Relaxed surfaces of LiO (P63/mmc)

Miller indices refer to the conventional cell with roughly a = 3.1 Å, c = 7.6 Å. A slab's termination, or an adsorbate's site, needn't be the most stable one. Unless it was free, the lattice is the bulk crystal's, which may come from another functional.

A (10-10) slab (16 Li and 16 O atoms), relaxed in r2SCAN+rVV10:
32
Lattice="3.1008 0 0 0 7.5619 0 0 0 25.6966" pbc="T T F"
Li 1.55 1.89 7.218
O 0 1.118 7.94
O 0 2.663 7.94
Li 1.55 3.831 8.932
Li 1.55 7.512 8.932
Li 0 1.89 9.73
O 0 4.912 9.662
O 0 6.431 9.662
O 1.55 1.126 10.628
O 1.55 2.655 10.628
Li 1.55 5.671 10.572
Li 0 3.798 11.503
Li 0 7.545 11.503
Li 1.55 1.89 12.417
O 1.55 4.908 12.381
O 1.55 6.435 12.381
O 0 1.127 13.315
O 0 2.654 13.315
Li 0 5.671 13.28
Li 1.55 0.017 14.193
Li 1.55 3.764 14.193
Li 0 1.89 15.125
O 0 4.907 15.069
O 0 6.436 15.069
O 1.55 1.131 16.034
O 1.55 2.65 16.034
Li 1.55 5.671 15.967
Li 0 0.05 16.764
Li 0 3.731 16.764
O 1.55 4.899 17.757
O 1.55 6.444 17.757
Li 0 5.671 18.478

A (10-11) slab (40 Li and 40 O atoms), relaxed in r2SCAN+rVV10:
80
Lattice="6.2016 0 0 1.5504 8.0246 0 0 0 26.7127" pbc="T T F"
Li 1.592 1.295 7.347
Li 4.585 1.313 7.348
Li 6.204 3.758 7.424
O 3.091 0.311 7.836
O 6.187 0.447 7.76
O 6.192 1.933 8.159
O 3.087 1.789 8.29
O 4.721 4.322 8.312
O 1.483 4.356 8.3
Li 3.135 6.967 8.409
Li 6.177 7.008 8.417
O 1.526 5.798 8.754
O 4.681 5.762 8.767
Li 3.1 4.66 9.172
Li 6.209 4.795 9.452
Li 1.578 2.724 9.565
Li 4.633 2.726 9.573
Li 6.2 0.592 9.724
Li 3.099 0.567 9.783
O 3.088 7.592 10.36
O 6.213 7.601 10.358
O 1.535 1.018 10.84
O 4.663 1.028 10.838
O 3.102 3.418 10.761
O 6.203 3.41 10.828
Li 1.588 6.215 10.808
Li 4.613 6.193 10.815
O 3.101 4.856 11.267
O 6.202 4.854 11.336
Li 1.565 3.845 11.892
Li 4.638 3.843 11.897
Li 3.105 1.77 12.093
Li 6.198 1.769 12.09
Li 3.095 7.717 12.295
Li 6.205 7.702 12.279
O 1.548 6.69 12.883
O 4.652 6.69 12.876
O 1.557 2.524 13.325
O 4.647 2.524 13.334
O 3.105 0.109 13.378
O 6.195 0.109 13.388
Li 3.098 5.337 13.358
Li 6.204 5.32 13.355
O 1.553 3.967 13.83
O 4.65 3.967 13.837
Li 6.207 2.94 14.417
Li 3.097 2.956 14.434
Li 1.554 0.863 14.623
Li 4.647 0.862 14.619
Li 1.535 6.812 14.821
Li 4.665 6.814 14.816
O 3.101 5.803 15.377
O 6.202 5.801 15.446
O 3.089 1.605 15.874
O 6.217 1.615 15.873
Li 1.513 4.442 15.905
Li 4.689 4.465 15.898
O 3.099 7.247 15.884
O 6.2 7.239 15.952
O 3.089 3.057 16.354
O 6.215 3.065 16.353
Li 4.653 2.065 16.93
Li 1.552 2.041 16.988
Li 4.67 7.932 17.139
Li 7.725 7.934 17.148
Li 3.093 5.863 17.261
Li 6.202 5.997 17.54
O 4.621 4.896 17.946
O 1.575 4.859 17.958
Li 3.125 3.649 18.296
Li 6.168 3.691 18.304
O 4.665 0.844 18.422
O 1.618 6.302 18.412
O 4.581 6.335 18.401
O 1.56 0.7 18.554
O 4.661 2.322 18.877
O 1.565 2.186 18.953
Li 3.098 6.899 19.289
Li 3.167 1.32 19.364
Li 6.16 1.338 19.366

A (0001) slab (16 Li and 16 O atoms), relaxed in r2SCAN+rVV10:
32
Lattice="3.1008 0 0 0 5.3707 0 0 0 29.1838" pbc="T T F"
Li 0 5.353 7.493
O 1.55 0.875 8.054
O 0 3.681 8.245
Li 0 1.921 8.763
Li 1.55 4.385 9.007
O 1.55 0.874 9.58
O 0 3.598 9.768
Li 0 0.017 10.797
Li 1.55 2.662 10.817
O 0 1.787 11.924
O 1.55 4.479 11.948
Li 1.55 0.892 12.71
Li 0 3.586 12.691
O 0 1.789 13.453
O 1.55 4.481 13.477
Li 1.55 2.697 14.589
Li 0 5.36 14.595
O 1.55 0.897 15.731
O 0 3.575 15.707
Li 0 1.794 16.474
Li 1.55 4.47 16.493
O 0 3.577 17.236
O 1.55 0.898 17.26
Li 0 0.023 18.367
Li 1.55 2.668 18.387
O 1.55 4.459 19.416
O 0 1.812 19.604
Li 0 3.671 20.177
Li 1.55 0.765 20.42
O 1.55 4.376 20.939
O 0 1.811 21.129
Li 1.55 2.703 21.691

A (20-21) slab (32 Li and 32 O atoms), relaxed in r2SCAN+rVV10 with the first 27 atoms held:
64
Lattice="3.1008 0 0 1.5504 15.3604 0 0 0 26.1784" pbc="T T F"
Li 3.101 8.681 10.996
Li 1.55 14.421 11.106
Li 1.55 4.802 11.216
O 3.101 11.651 11.523
O 1.55 7.772 11.744
Li 3.101 2.784 11.767
O 3.101 13.156 11.791
O 1.55 9.277 12.011
Li 1.55 0.766 12.318
Li 3.101 6.507 12.428
Li 1.55 12.247 12.538
O 1.55 3.736 12.845
O 1.55 5.241 13.113
Li 3.101 10.229 13.089
O 1.55 15.217 13.066
O 3.101 1.362 13.333
Li 1.55 8.211 13.64
Li 3.101 13.952 13.75
Li 3.101 4.332 13.86
O 1.55 11.182 14.167
Li 1.55 2.314 14.411
O 3.101 7.302 14.388
O 1.55 12.687 14.435
O 3.101 8.807 14.655
Li 3.101 0.296 14.962
Li 1.55 6.037 15.072
Li 3.101 11.778 15.182
Li 1.55 1.675 7.178
O 3.101 0.764 7.761
O 3.101 2.284 8.032
Li 3.101 11.335 8.131
Li 1.55 8.903 8.411
Li 3.101 14.868 8.532
O 1.55 12.098 8.868
O 3.101 8.171 9.093
O 1.55 13.601 9.081
Li 1.55 3.289 9.243
O 3.101 9.702 9.235
Li 3.101 1.239 9.67
Li 1.55 6.848 9.935
Li 3.101 12.793 9.939
O 3.101 4.209 10.137
O 1.55 0.3 10.395
O 3.101 5.7 10.406
Li 1.55 10.73 10.525
O 1.55 1.804 10.667
O 3.101 3.237 15.441
O 3.101 4.739 15.721
O 3.101 14.747 15.703
Li 1.55 9.684 15.865
O 1.55 0.882 15.969
Li 3.101 7.761 16.349
Li 1.55 13.537 16.325
Li 1.55 3.855 16.489
O 3.101 10.774 16.825
Li 3.101 1.8 16.919
O 1.55 6.749 16.991
O 3.101 12.292 17.065
O 1.55 8.198 17.256
Li 3.101 5.622 17.629
Li 1.55 11.338 17.723
O 1.55 2.749 18.09
O 1.55 4.267 18.377
Li 3.101 3.383 18.96
